Relaxed crystal structures

HfTiO4 (P-1), relaxed in r2SCANh:
{"group": "P-1", "cell": {"a": 4.865, "b": 5.012, "c": 5.338, "alpha": 94.46, "beta": 92.09, "gamma": 94.32}, "sites": [["Hf", "2i", 0.0239, 0.279, 0.2183], ["Ti", "2i", 0.4745, 0.243, 0.6903], ["O", "2i", 0.2191, 0.0841, 0.8831], ["O", "2i", 0.2472, 0.592, 0.0785], ["O", "2i", 0.2562, 0.5237, 0.5629], ["O", "2i", 0.2903, 0.0427, 0.3862]]}

Pb2Bi2Ti4O13 (Imm2), relaxed in r2SCANh:
{"group": "Imm2", "cell": {"a": 7.193, "b": 7.347, "c": 10.232}, "sites": [["Bi", "4d", 0, 0.7322, 0.878], ["Pb", "4c", 0.7492, 0, 0.0957], ["Ti", "4d", 0, 0.7562, 0.3572], ["Ti", "4c", 0.7549, 0, 0.6158], ["O", "2a", 0, 0, 0.3014], ["O", "2a", 0, 0, 0.6636], ["O", "8e", 0.2903, 0.3046, -0.0242], ["O", "2b", 0, 0.5, 0.4444], ["O", "2b", 0, 0.5, 0.0172], ["O", "8e", 0.1935, 0.6914, 0.2307], ["O", "2b", 0, 0.5, 0.7462]]}

TiO2 (Pbcn), relaxed in r2SCANh:
{"group": "Pbcn", "cell": {"a": 4.519, "b": 5.499, "c": 9.853}, "sites": [["Ti", "4a", 0, 0, 0], ["Ti", "4c", 0, 0.3171, 0.25], ["O", "8d", 0.2178, 0.266, 0.082], ["O", "8d", 0.2256, 0.0214, 0.3328]]}

TiO2 (Pbca), relaxed in r2SCANh:
{"group": "Pbca", "cell": {"a": 9.464, "b": 4.843, "c": 4.977}, "sites": [["Ti", "8c", 0.139, 0.0511, 0.1566], ["O", "8c", 0.0324, 0.3295, 0.3328], ["O", "8c", 0.2212, 0.7552, 0.4109]]}

TiO2 (I41/amd), relaxed in r2SCANh:
{"group": "I4_1/amd", "origin": 2, "cell": {"a": 3.766, "c": 9.562}, "sites": [["Ti", "4a", 0, 0.75, 0.125], ["O", "8e", 0, 0.25, 0.082]]}
